Relaxed point defects in FeSi2 (Cmce)

Each is one defect in a periodic cell, named by the atoms that it adds and removes. Nearby atoms may have rearranged, and its site needn't be the most stable one. Unless it was free, the lattice is the bulk crystal's, which may come from another functional.

One interstitial H atom (Fe16HSi32, net moment 1 μB), relaxed in r2SCAN with the lattice free:
49
Lattice="0.0141 -7.7107 -0.0041 4.8969 3.8422 -7.7549 19.6413 -0.0442 -15.4978" pbc="T T T"
Si 23.297 0.268 -21.504
Si 20.915 -1.818 -19.768
Fe 21.784 -3.932 -19.39
Si 20.888 1.688 -18.991
Fe 19.625 -2.419 -17.944
Si 18.387 -0.404 -17.642
Si 20.878 -0.401 -17.623
Si 18.389 -4.259 -17.291
Fe 19.616 1.431 -16.975
Si 18.379 -2.17 -15.9
Si 16 1.64 -15.922
Fe 16.821 -3.917 -15.521
Fe 17.515 -0.068 -15.521
H 15.202 -4.243 -15.205
Si 18.384 -5.664 -15.136
Si 15.988 -1.789 -15.132
Fe 14.777 2.312 -14.064
Si 13.488 0.283 -13.763
Si 15.989 0.285 -13.746
Si 13.472 -3.586 -13.42
Si 15.996 -3.552 -13.345
Fe 14.738 -1.558 -13.104
Si 13.482 -5.65 -12.029
Si 11.074 -1.8 -12.037
Fe 12.59 -0.05 -11.65
Fe 11.945 -3.907 -11.65
Si 13.467 -2.163 -11.269
Si 11.068 1.696 -11.274
Fe 9.828 -2.409 -10.176
Si 8.56 -0.389 -9.885
Si 11.061 -0.394 -9.904
Si 11.068 -4.262 -9.539
Si 8.576 -4.234 -9.52
Fe 9.827 -6.269 -9.224
Si 6.144 1.721 -8.161
Si 8.549 -2.137 -8.126
Fe 7.043 -3.894 -7.764
Fe 7.645 -0.009 -7.798
Si 8.555 -5.644 -7.385
Si 6.162 -1.776 -7.404
Fe 4.893 2.331 -6.313
Si 6.148 0.31 -6.015
Si 3.671 -3.546 -5.657
Si 6.158 -3.545 -5.658
Fe 4.902 -1.521 -5.354
Si 3.663 -5.63 -4.268
Fe 2.787 -0.022 -3.875
Si 3.655 -2.136 -3.504
Si 1.234 -4.204 -1.784
